Relaxed structures from a DFT study of Bi at the coincidence interface of Cu(111) with N-terminated WC-type TaN(0001)

They can include metastable forms and reference structures, such as a clean host or a free molecule. Learned potentials proposed many of the starting structures, and made any amorphous part.

A slab (BiCu84N36Ta27), relaxed in r2SCAN with the first 30 atoms held:
148
Lattice="7.5849 4.3791 0 -7.5849 4.3791 0 0 0 35.15" pbc="T T F"
Ta 0.838 1.462 13.418
Ta -1.683 2.925 13.418
Ta 3.374 2.925 13.418
Ta -4.218 4.389 13.418
Ta 0.839 4.39 13.418
Ta 5.895 4.39 13.418
Ta -1.69 5.841 13.418
Ta 3.366 5.841 13.418
Ta 0.846 7.304 13.418
N -3.373 2.926 14.565
N 1.684 2.925 14.565
N -0.845 7.305 14.565
N -0.845 1.466 14.683
N -5.901 4.385 14.675
N -0.845 4.385 14.675
N 4.212 4.385 14.675
N -3.373 5.845 14.683
N 1.684 5.845 14.683
Cu 0.448 0.782 16.236
Cu -0.899 2.927 16.236
Cu 4.157 2.927 16.236
Cu -4.612 5.067 16.236
Cu 0.445 5.067 16.236
Cu 5.502 5.067 16.236
Cu -2.08 5.161 16.236
Cu 2.977 5.161 16.236
Cu 1.629 7.306 16.236
Cu -3.373 2.926 16.441
Cu 1.684 2.925 16.441
Cu -0.845 7.305 16.441
N -0.844 1.464 6.496
N -3.372 2.924 6.496
N 1.685 2.924 6.496
N -5.9 4.383 6.496
N -0.844 4.383 6.496
N 4.213 4.383 6.496
N -3.372 5.843 6.496
N 1.685 5.843 6.496
N -0.844 7.303 6.496
Ta 0.84 1.467 7.539
Ta -1.688 2.927 7.539
Ta 3.369 2.927 7.539
Ta -4.216 4.386 7.539
Ta 0.84 4.386 7.539
Ta 5.897 4.386 7.539
Ta -1.688 5.846 7.539
Ta 3.368 5.846 7.539
Ta 0.84 7.306 7.539
N -0.845 1.466 9.103
N -3.373 2.926 9.104
N 1.683 2.926 9.104
N -5.902 4.386 9.103
N -0.845 4.386 9.103
N 4.212 4.386 9.103
N -3.373 5.845 9.103
N 1.683 5.845 9.103
N -0.845 7.305 9.104
Ta 0.841 1.466 10.509
Ta -1.688 2.925 10.509
Ta 3.369 2.925 10.509
Ta -4.216 4.385 10.509
Ta 0.841 4.385 10.509
Ta 5.898 4.385 10.509
Ta -1.687 5.845 10.509
Ta 3.369 5.845 10.509
Ta 0.841 7.305 10.509
N -0.845 1.466 11.931
N -3.373 2.925 11.925
N 1.684 2.925 11.925
N -5.901 4.385 11.93
N -0.845 4.385 11.931
N 4.212 4.385 11.931
N -3.373 5.845 11.931
N 1.684 5.845 11.931
N -0.845 7.304 11.925
Cu -5.901 4.385 18.298
Cu -0.845 4.385 18.298
Cu 4.213 4.386 18.298
Cu -2.102 2.177 18.365
Cu 0.399 2.201 18.366
Cu 2.955 2.175 18.365
Cu -3.356 4.401 18.365
Cu 1.699 4.402 18.366
Cu 6.756 4.401 18.365
Cu -2.129 6.579 18.366
Cu 0.426 6.554 18.366
Cu 2.928 6.58 18.367
Cu -0.845 1.467 20.434
Cu 1.681 1.459 20.414
Cu -4.639 3.662 20.41
Cu -2.101 3.657 20.416
Cu 0.416 3.662 20.41
Cu 2.957 3.657 20.409
Cu 5.473 3.66 20.413
Cu -3.373 5.844 20.434
Cu -0.846 5.837 20.41
Cu 1.685 5.846 20.435
Cu 4.212 5.838 20.41
Cu 0.428 8.036 20.409
Cu 0.42 0.735 22.484
Cu -3.371 2.926 22.474
Cu -0.839 2.928 22.487
Cu 1.686 2.931 22.472
Cu 4.213 2.927 22.484
Cu -4.638 5.117 22.489
Cu -2.104 5.118 22.487
Cu 0.424 5.117 22.488
Cu 2.955 5.115 22.483
Cu 5.478 5.113 22.489
Cu -0.838 7.303 22.472
Cu 1.689 7.311 22.483
Cu -2.105 2.195 24.541
Cu 0.428 2.196 24.547
Cu -3.371 4.388 24.541
Cu -0.838 4.389 24.544
Cu -2.104 6.582 24.548
Cu 2.949 6.575 24.547
Cu 2.946 2.2 24.551
Cu -5.904 4.39 24.553
Cu 1.694 4.389 24.551
Cu 4.215 4.38 24.553
Cu 6.744 4.38 24.551
Cu 0.428 6.581 24.551
Cu -0.835 1.47 26.601
Cu 1.699 1.465 26.629
Cu -4.629 3.658 26.601
Cu -2.102 3.66 26.597
Cu 0.427 3.659 26.601
Cu 2.956 3.66 26.616
Cu 5.484 3.669 26.63
Cu -0.838 5.85 26.602
Cu 1.684 5.845 26.627
Cu 4.219 5.85 26.601
Cu -3.364 5.851 26.602
Cu 0.427 8.039 26.616
Cu -3.421 2.898 28.648
Cu -0.78 2.897 28.647
Cu -2.102 5.184 28.65
Cu 0.444 0.728 28.657
Cu 1.71 2.92 28.655
Cu 4.218 2.951 28.657
Cu -4.614 5.111 28.691
Cu 0.411 5.11 28.69
Cu 2.938 5.107 28.655
Cu 5.484 5.138 28.691
Cu -0.836 7.33 28.656
Cu 1.672 7.3 28.655
Bi -2.099 3.656 30.762

A slab (BiCu83N36Ta27), relaxed in r2SCAN with the first 30 atoms held:
147
Lattice="7.5849 4.3791 0 -7.5849 4.3791 0 0 0 35.15" pbc="T T F"
Ta 0.838 1.462 13.418
Ta -1.683 2.925 13.418
Ta 3.374 2.925 13.418
Ta -4.218 4.389 13.418
Ta 0.839 4.39 13.418
Ta 5.895 4.39 13.418
Ta -1.69 5.841 13.418
Ta 3.366 5.841 13.418
Ta 0.846 7.304 13.418
N -3.373 2.926 14.565
N 1.684 2.925 14.565
N -0.845 7.305 14.565
N -0.845 1.466 14.683
N -5.901 4.385 14.675
N -0.845 4.385 14.675
N 4.212 4.385 14.675
N -3.373 5.845 14.683
N 1.684 5.845 14.683
Cu 0.448 0.782 16.236
Cu -0.899 2.927 16.236
Cu 4.157 2.927 16.236
Cu -4.612 5.067 16.236
Cu 0.445 5.067 16.236
Cu 5.502 5.067 16.236
Cu -2.08 5.161 16.236
Cu 2.977 5.161 16.236
Cu 1.629 7.306 16.236
Cu -3.373 2.926 16.441
Cu 1.684 2.925 16.441
Cu -0.845 7.305 16.441
N -0.844 1.464 6.495
N -3.372 2.923 6.495
N 1.685 2.924 6.495
N -5.9 4.383 6.495
N -0.844 4.383 6.494
N 4.213 4.383 6.495
N -3.372 5.843 6.495
N 1.685 5.843 6.495
N -0.844 7.303 6.495
Ta 0.84 1.466 7.538
Ta -1.688 2.926 7.538
Ta 3.368 2.926 7.538
Ta -4.217 4.386 7.538
Ta 0.84 4.386 7.538
Ta 5.897 4.386 7.538
Ta -1.688 5.846 7.538
Ta 3.368 5.846 7.538
Ta 0.84 7.305 7.538
N -0.845 1.466 9.102
N -3.373 2.926 9.103
N 1.683 2.926 9.103
N -5.902 4.386 9.103
N -0.845 4.385 9.102
N 4.211 4.386 9.103
N -3.373 5.845 9.103
N 1.683 5.845 9.102
N -0.845 7.305 9.103
Ta 0.841 1.466 10.509
Ta -1.688 2.925 10.509
Ta 3.369 2.925 10.509
Ta -4.216 4.385 10.509
Ta 0.841 4.385 10.509
Ta 5.897 4.385 10.509
Ta -1.687 5.845 10.509
Ta 3.369 5.845 10.509
Ta 0.84 7.305 10.509
N -0.845 1.466 11.931
N -3.373 2.925 11.925
N 1.684 2.925 11.925
N -5.901 4.385 11.93
N -0.845 4.385 11.93
N 4.212 4.385 11.93
N -3.373 5.845 11.931
N 1.683 5.845 11.931
N -0.845 7.305 11.925
Cu -5.902 4.386 18.298
Cu -0.845 4.383 18.298
Cu 4.213 4.385 18.297
Cu -2.104 2.176 18.364
Cu 0.4 2.201 18.363
Cu 2.956 2.176 18.367
Cu -3.36 4.402 18.368
Cu 1.7 4.402 18.366
Cu 6.755 4.4 18.364
Cu -2.129 6.577 18.368
Cu 0.425 6.552 18.368
Cu 2.925 6.581 18.368
Cu -0.843 1.468 20.424
Cu 1.684 1.462 20.41
Cu -4.646 3.664 20.413
Cu -2.103 3.657 20.408
Cu 0.42 3.662 20.41
Cu 2.963 3.661 20.414
Cu 5.474 3.659 20.409
Cu -3.372 5.847 20.444
Cu -0.847 5.831 20.413
Cu 1.685 5.846 20.443
Cu 4.209 5.84 20.409
Cu 0.427 8.034 20.408
Cu 0.43 0.738 22.473
Cu -3.383 2.94 22.464
Cu -0.837 2.934 22.473
Cu 1.708 2.939 22.466
Cu 4.228 2.932 22.499
Cu -4.636 5.124 22.499
Cu -2.103 5.11 22.498
Cu 0.428 5.111 22.499
Cu 2.961 5.125 22.499
Cu 5.481 5.117 22.473
Cu -0.836 7.288 22.464
Cu 1.683 7.313 22.498
Cu -2.149 2.223 24.491
Cu 0.47 2.224 24.492
Cu 6.745 4.336 24.491
Cu 2.967 2.209 24.566
Cu -5.9 4.389 24.57
Cu -3.385 4.395 24.568
Cu -0.84 4.384 24.57
Cu 1.706 4.394 24.566
Cu 4.219 4.389 24.57
Cu -2.103 6.559 24.568
Cu 0.422 6.558 24.567
Cu 2.938 6.587 24.568
Cu 1.793 1.464 26.659
Cu 5.425 3.567 26.66
Cu -4.627 3.655 26.664
Cu -2.153 3.749 26.657
Cu 0.474 3.75 26.659
Cu 2.947 3.654 26.662
Cu -3.368 5.846 26.662
Cu 1.688 5.847 26.662
Cu 4.111 5.844 26.659
Cu -0.839 5.852 26.664
Cu 0.479 7.948 26.657
Bi -0.841 1.467 26.801
Cu 4.198 2.924 28.734
Cu -4.622 5.103 28.734
Cu -2.099 5.134 28.731
Cu 0.418 5.132 28.734
Cu 2.941 5.102 28.734
Cu 1.706 7.301 28.732
Cu -3.355 2.918 28.75
Cu 1.674 2.918 28.752
Cu -0.841 7.321 28.75
Cu 0.487 0.7 29.036
Cu -0.841 3 29.036
Cu 5.417 5.079 29.037

A slab (BiCu84N36Ta27), relaxed in r2SCAN with the first 30 atoms held:
148
Lattice="7.5849 4.3791 0 -7.5849 4.3791 0 0 0 35.15" pbc="T T F"
Ta 0.838 1.462 13.418
Ta -1.683 2.925 13.418
Ta 3.374 2.925 13.418
Ta -4.218 4.389 13.418
Ta 0.839 4.39 13.418
Ta 5.895 4.39 13.418
Ta -1.69 5.841 13.418
Ta 3.366 5.841 13.418
Ta 0.846 7.304 13.418
N -3.373 2.926 14.565
N 1.684 2.925 14.565
N -0.845 7.305 14.565
N -0.845 1.466 14.683
N -5.901 4.385 14.675
N -0.845 4.385 14.675
N 4.212 4.385 14.675
N -3.373 5.845 14.683
N 1.684 5.845 14.683
Cu 0.448 0.782 16.236
Cu -0.899 2.927 16.236
Cu 4.157 2.927 16.236
Cu -4.612 5.067 16.236
Cu 0.445 5.067 16.236
Cu 5.502 5.067 16.236
Cu -2.08 5.161 16.236
Cu 2.977 5.161 16.236
Cu 1.629 7.306 16.236
Cu -3.373 2.926 16.441
Cu 1.684 2.925 16.441
Cu -0.845 7.305 16.441
Bi -1.689 2.927 4.878
N -0.886 1.537 6.4
N -3.293 2.928 6.4
N -0.887 4.317 6.4
N 1.621 2.928 6.474
N -5.904 4.384 6.47
N 4.241 4.441 6.474
N -3.343 5.793 6.474
N 1.68 5.851 6.47
N -0.843 7.307 6.47
Ta 0.854 1.455 7.544
Ta 3.369 2.925 7.513
Ta -4.233 4.391 7.545
Ta 0.854 4.398 7.544
Ta 5.9 4.368 7.544
Ta 3.351 5.839 7.544
Ta -1.684 5.863 7.545
Ta 0.84 7.305 7.509
Ta -1.688 2.926 7.739
N -0.842 1.461 9.091
N -3.379 2.926 9.091
N 1.693 2.925 9.104
N -5.894 4.397 9.102
N -0.842 4.39 9.091
N 4.208 4.377 9.104
N 1.691 5.832 9.102
N -3.378 5.853 9.104
N -0.859 7.305 9.103
Ta 0.844 1.466 10.507
Ta -1.688 2.926 10.534
Ta 3.369 2.926 10.503
Ta -4.217 4.388 10.507
Ta 0.844 4.385 10.507
Ta 5.896 4.383 10.507
Ta -1.69 5.848 10.507
Ta 3.368 5.842 10.507
Ta 0.841 7.305 10.501
N -0.843 1.462 11.935
N -3.377 2.926 11.929
N 1.682 2.926 11.924
N -5.902 4.385 11.927
N -0.842 4.389 11.934
N 4.212 4.386 11.928
N -3.373 5.844 11.929
N 1.683 5.846 11.928
N -0.844 7.305 11.922
Cu -5.904 4.392 18.298
Cu -0.847 4.392 18.298
Cu 4.21 4.392 18.298
Cu -2.105 2.182 18.367
Cu 0.396 2.207 18.366
Cu 2.952 2.182 18.367
Cu -3.36 4.408 18.365
Cu 1.697 4.408 18.364
Cu 6.753 4.408 18.365
Cu -2.132 6.586 18.366
Cu 0.424 6.561 18.367
Cu 2.925 6.586 18.366
Cu -0.849 1.479 20.436
Cu 1.677 1.472 20.413
Cu -4.645 3.674 20.411
Cu -2.105 3.67 20.412
Cu 0.412 3.674 20.411
Cu 2.951 3.67 20.412
Cu 5.468 3.674 20.411
Cu -3.377 5.858 20.436
Cu -0.851 5.851 20.413
Cu 1.68 5.858 20.435
Cu 4.205 5.851 20.412
Cu 0.423 8.049 20.412
Cu 0.417 0.754 22.487
Cu -3.376 2.944 22.474
Cu -0.848 2.946 22.487
Cu 1.681 2.944 22.474
Cu 4.209 2.946 22.487
Cu -4.642 5.133 22.487
Cu -2.111 5.133 22.488
Cu 0.414 5.133 22.487
Cu 2.945 5.133 22.487
Cu 5.471 5.133 22.487
Cu -0.848 7.324 22.474
Cu 1.681 7.325 22.487
Cu -2.113 2.218 24.549
Cu 0.417 2.219 24.549
Cu 2.943 2.218 24.549
Cu -3.377 4.406 24.549
Cu 1.68 4.406 24.549
Cu 6.736 4.406 24.549
Cu -2.112 6.598 24.549
Cu 0.415 6.597 24.549
Cu 2.945 6.598 24.549
Cu -5.905 4.407 24.552
Cu -0.849 4.407 24.552
Cu 4.208 4.407 24.552
Cu -0.847 1.49 26.609
Cu 1.681 1.49 26.61
Cu -4.639 3.68 26.61
Cu -2.111 3.68 26.61
Cu 0.417 3.68 26.61
Cu 2.946 3.68 26.61
Cu 5.474 3.68 26.61
Cu -3.375 5.87 26.609
Cu -0.847 5.869 26.61
Cu 1.682 5.87 26.609
Cu 4.21 5.869 26.61
Cu 0.417 8.059 26.61
Cu 0.416 0.76 28.651
Cu -3.376 2.95 28.651
Cu 1.68 2.95 28.651
Cu 4.208 2.95 28.651
Cu -0.848 2.95 28.651
Cu -4.641 5.139 28.651
Cu -2.112 5.139 28.651
Cu 0.416 5.139 28.651
Cu 2.944 5.139 28.651
Cu 5.473 5.139 28.651
Cu -0.848 7.329 28.651
Cu 1.68 7.329 28.651

A slab (BiCu84N36Ta27), relaxed in r2SCAN with the first 30 atoms held:
148
Lattice="7.5849 4.3791 0 -7.5849 4.3791 0 0 0 35.15" pbc="T T F"
Ta 0.838 1.462 13.418
Ta -1.683 2.925 13.418
Ta 3.374 2.925 13.418
Ta -4.218 4.389 13.418
Ta 0.839 4.39 13.418
Ta 5.895 4.39 13.418
Ta -1.69 5.841 13.418
Ta 3.366 5.841 13.418
Ta 0.846 7.304 13.418
N -3.373 2.926 14.565
N 1.684 2.925 14.565
N -0.845 7.305 14.565
N -0.845 1.466 14.683
N -5.901 4.385 14.675
N -0.845 4.385 14.675
N 4.212 4.385 14.675
N -3.373 5.845 14.683
N 1.684 5.845 14.683
Cu 0.448 0.782 16.236
Cu -0.899 2.927 16.236
Cu 4.157 2.927 16.236
Cu -4.612 5.067 16.236
Cu 0.445 5.067 16.236
Cu 5.502 5.067 16.236
Cu -2.08 5.161 16.236
Cu 2.977 5.161 16.236
Cu 1.629 7.306 16.236
Cu -3.373 2.926 16.441
Cu 1.684 2.925 16.441
Cu -0.845 7.305 16.441
Bi 2.525 1.468 4.9
N 1.73 2.845 6.389
N -5.854 4.47 6.388
N -3.47 5.846 6.388
N -0.818 1.468 6.482
N -3.388 2.951 6.483
N -0.865 4.355 6.474
N 4.197 4.363 6.482
N 1.72 5.847 6.474
N -0.865 7.339 6.474
Ta -1.688 2.926 7.515
Ta 5.897 4.386 7.515
Ta 3.369 5.845 7.515
Ta 0.795 1.466 7.619
Ta 3.392 2.966 7.619
Ta -4.194 4.347 7.619
Ta 0.827 4.409 7.555
Ta -1.66 5.845 7.554
Ta 0.827 7.281 7.554
N -0.84 1.466 9.115
N -3.375 2.929 9.115
N 1.677 2.937 9.077
N -5.908 4.374 9.076
N -0.837 4.399 9.113
N 4.209 4.381 9.116
N -3.36 5.845 9.076
N 1.668 5.845 9.113
N -0.837 7.291 9.113
Ta 0.843 1.466 10.512
Ta -1.687 2.927 10.508
Ta 3.368 2.924 10.512
Ta -4.217 4.387 10.511
Ta 0.839 4.388 10.507
Ta 5.898 4.384 10.508
Ta -1.685 5.845 10.506
Ta 3.367 5.845 10.508
Ta 0.839 7.302 10.506
N -0.846 1.466 11.929
N -3.373 2.925 11.923
N 1.684 2.925 11.927
N -5.901 4.386 11.932
N -0.845 4.384 11.929
N 4.212 4.386 11.928
N -3.373 5.845 11.933
N 1.685 5.845 11.93
N -0.845 7.306 11.924
Cu -5.902 4.388 18.298
Cu -0.845 4.388 18.298
Cu 4.212 4.388 18.298
Cu -2.103 2.179 18.366
Cu 0.398 2.204 18.366
Cu 2.954 2.179 18.366
Cu -3.358 4.405 18.365
Cu 1.699 4.404 18.365
Cu 6.755 4.404 18.365
Cu -2.13 6.583 18.366
Cu 0.425 6.558 18.366
Cu 2.926 6.583 18.366
Cu -0.845 1.473 20.435
Cu 1.68 1.465 20.412
Cu -4.642 3.667 20.411
Cu -2.102 3.663 20.411
Cu 0.415 3.667 20.411
Cu 2.955 3.663 20.411
Cu 5.472 3.667 20.411
Cu -0.848 5.844 20.412
Cu 4.209 5.844 20.412
Cu -3.374 5.852 20.435
Cu 1.683 5.852 20.435
Cu 0.426 8.042 20.411
Cu 0.421 0.745 22.487
Cu -3.372 2.936 22.474
Cu -0.843 2.938 22.486
Cu 1.685 2.936 22.474
Cu 4.213 2.938 22.486
Cu -4.638 5.125 22.487
Cu -2.107 5.125 22.487
Cu 0.419 5.125 22.486
Cu 2.95 5.125 22.487
Cu 5.475 5.125 22.487
Cu -0.843 7.315 22.474
Cu 1.685 7.317 22.486
Cu -2.108 2.209 24.548
Cu 0.422 2.209 24.549
Cu 2.948 2.209 24.548
Cu -3.372 4.397 24.549
Cu 1.685 4.397 24.549
Cu 6.741 4.397 24.549
Cu -2.107 6.588 24.549
Cu 0.42 6.588 24.548
Cu 2.95 6.588 24.549
Cu -5.901 4.398 24.551
Cu -0.844 4.398 24.551
Cu 4.213 4.398 24.551
Cu -0.842 1.481 26.608
Cu 1.686 1.481 26.609
Cu -4.634 3.671 26.609
Cu -2.106 3.671 26.609
Cu 0.422 3.671 26.609
Cu 2.951 3.67 26.609
Cu 5.479 3.671 26.609
Cu -3.37 5.86 26.608
Cu -0.842 5.86 26.609
Cu 1.687 5.86 26.608
Cu 4.215 5.86 26.609
Cu 0.422 8.05 26.609
Cu 0.421 0.751 28.65
Cu -3.371 2.941 28.65
Cu -0.843 2.941 28.65
Cu 1.685 2.941 28.65
Cu 4.213 2.941 28.65
Cu -4.636 5.13 28.65
Cu -2.107 5.13 28.65
Cu 0.421 5.13 28.65
Cu 2.949 5.13 28.65
Cu 5.478 5.13 28.65
Cu -0.843 7.32 28.65
Cu 1.685 7.32 28.65
